Relaxed crystal structures

Y4As3 (R-3m), relaxed in optB86b-vdW:
{"group": "R-3m", "cell": {"a": 4.073, "c": 38.41}, "sites": [["Y", "6c", 0, 0, 0.1272], ["Y", "6c", 0, 0, 0.3756], ["As", "3a", 0, 0, 0], ["As", "6c", 0, 0, 0.2461]]}

AsTe2 (P-3m1), relaxed in optB86b-vdW:
{"group": "P-3m1", "cell": {"a": 4.249, "c": 5.37}, "sites": [["As", "1a", 0, 0, 0], ["Te", "2d", "1/3", "2/3", 0.3026]]}

As3Te2 (R-3m), relaxed in optB86b-vdW:
{"group": "R-3m", "cell": {"a": 3.934, "c": 27.379}, "sites": [["As", "6c", 0, 0, 0.39], ["As", "3a", 0, 0, 0], ["Te", "6c", 0, 0, 0.211]]}

Ge4As3 (R-3m), relaxed in optB86b-vdW:
{"group": "R-3m", "cell": {"a": 3.839, "c": 33.455}, "sites": [["Ge", "6c", 0, 0, 0.1377], ["Ge", "6c", 0, 0, 0.2886], ["As", "3a", 0, 0, 0], ["As", "6c", 0, 0, 0.4316]]}

ZrAsTe (P4/nmm), relaxed in optB86b-vdW:
{"group": "P4/nmm", "origin": 1, "cell": {"a": 3.848, "c": 9.436}, "sites": [["As", "2a", 0, 0, 0], ["Zr", "2c", 0, 0.5, 0.2161], ["Te", "2c", 0, 0.5, 0.6464]]}

Pb2As (P-3m1), relaxed in optB86b-vdW:
{"group": "P-3m1", "cell": {"a": 3.585, "c": 15.115}, "sites": [["As", "2d", "1/3", "2/3", 0.0474], ["Pb", "2c", 0, 0, 0.2238], ["Pb", "2d", "1/3", "2/3", 0.592]]}

Pb5As4 (P-3m1), relaxed in optB86b-vdW:
{"group": "P-3m1", "cell": {"a": 3.599, "c": 22.139}, "sites": [["Pb", "1a", 0, 0, 0], ["Pb", "2d", "1/3", "2/3", 0.1273], ["Pb", "2d", "1/3", "2/3", 0.7487], ["As", "2c", 0, 0, 0.379], ["As", "2d", "1/3", "2/3", 0.442]]}

Pb2SiAs (P-3m1), relaxed in optB86b-vdW:
{"group": "P-3m1", "cell": {"a": 3.625, "c": 19.103}, "sites": [["Si", "2c", 0, 0, 0.0613], ["As", "2d", "1/3", "2/3", 0.1205], ["Pb", "2c", 0, 0, 0.2858], ["Pb", "2d", "1/3", "2/3", 0.5727]]}

Pb2SiAs (R-3m), relaxed in optB86b-vdW:
{"group": "R-3m", "cell": {"a": 3.619, "c": 58.316}, "sites": [["Si", "6c", 0, 0, 0.0201], ["As", "6c", 0, 0, 0.3727], ["Pb", "6c", 0, 0, 0.429], ["Pb", "6c", 0, 0, 0.1433]]}

Pb5As2 (R-3m), relaxed in optB86b-vdW:
{"group": "R-3m", "cell": {"a": 3.548, "c": 55.092}, "sites": [["Pb", "3a", 0, 0, 0], ["Pb", "6c", 0, 0, 0.2814], ["Pb", "6c", 0, 0, 0.4362], ["As", "6c", 0, 0, 0.1536]]}

Nb3As2Te2 (R3m), relaxed in optB86b-vdW:
{"group": "R3m", "cell": {"a": 3.5, "c": 42.035}, "sites": [["Nb", "3a", 0, 0, 0], ["Nb", "3a", 0, 0, 0.081], ["Nb", "3a", 0, 0, 0.9189], ["As", "3a", 0, 0, 0.3736], ["As", "3a", 0, 0, 0.293], ["Te", "3a", 0, 0, 0.4598], ["Te", "3a", 0, 0, 0.2069]]}

Nb3As2Te2 (P-3m1), relaxed in r2SCAN+rVV10:
{"group": "P-3m1", "cell": {"a": 3.515, "c": 14.104}, "sites": [["Nb", "1a", 0, 0, 0], ["Nb", "2c", 0, 0, 0.2405], ["As", "2d", "1/3", "2/3", 0.1203], ["Te", "2d", "1/3", "2/3", 0.3745]]}

Nb3As2Te2 (R3m), relaxed in r2SCAN+rVV10:
{"group": "R3m", "cell": {"a": 3.507, "c": 42.315}, "sites": [["Nb", "3a", 0, 0, 0], ["Nb", "3a", 0, 0, 0.08], ["Nb", "3a", 0, 0, 0.9198], ["As", "3a", 0, 0, 0.3728], ["As", "3a", 0, 0, 0.2938], ["Te", "3a", 0, 0, 0.7919], ["Te", "3a", 0, 0, 0.5413]]}

Mo3As2Te2 (R3m), relaxed in r2SCAN+rVV10:
{"group": "R3m", "cell": {"a": 3.434, "c": 41.364}, "sites": [["Mo", "3a", 0, 0, 0], ["Mo", "3a", 0, 0, 0.0781], ["Mo", "3a", 0, 0, 0.9219], ["As", "3a", 0, 0, 0.3726], ["As", "3a", 0, 0, 0.2941], ["Te", "3a", 0, 0, 0.4559], ["Te", "3a", 0, 0, 0.2107]]}

Nb4As3Te2 (R3m), relaxed in optB86b-vdW:
{"group": "R3m", "cell": {"a": 3.471, "c": 52.721}, "sites": [["Nb", "3a", 0, 0, 0.0325], ["Nb", "3a", 0, 0, 0.9669], ["Nb", "3a", 0, 0, 0.0974], ["Nb", "3a", 0, 0, 0.902], ["As", "3a", 0, 0, 0.333], ["As", "3a", 0, 0, 0.7316], ["As", "3a", 0, 0, 0.6011], ["Te", "3a", 0, 0, 0.8006], ["Te", "3a", 0, 0, 0.5321]]}

TiNb2As2Te2 (P-3m1), relaxed in r2SCAN+rVV10:
{"group": "P-3m1", "cell": {"a": 3.578, "c": 13.692}, "sites": [["Ti", "1a", 0, 0, 0], ["Nb", "2c", 0, 0, 0.2352], ["As", "2d", "1/3", "2/3", 0.1155], ["Te", "2d", "1/3", "2/3", 0.3723]]}

Nb3As2Te2 (P-3m1), relaxed in optB86b-vdW:
{"group": "P-3m1", "cell": {"a": 3.503, "c": 14.05}, "sites": [["Nb", "1a", 0, 0, 0], ["Nb", "2c", 0, 0, 0.2425], ["As", "2d", "1/3", "2/3", 0.1216], ["Te", "2d", "1/3", "2/3", 0.3782]]}

Nb3As2Te2 (R-3m), relaxed in optB86b-vdW:
{"group": "R-3m", "cell": {"a": 3.496, "c": 42.198}, "sites": [["Nb", "3a", 0, 0, 0], ["Nb", "6c", 0, 0, 0.0809], ["As", "6c", 0, 0, 0.2928], ["Te", "6c", 0, 0, 0.2071]]}
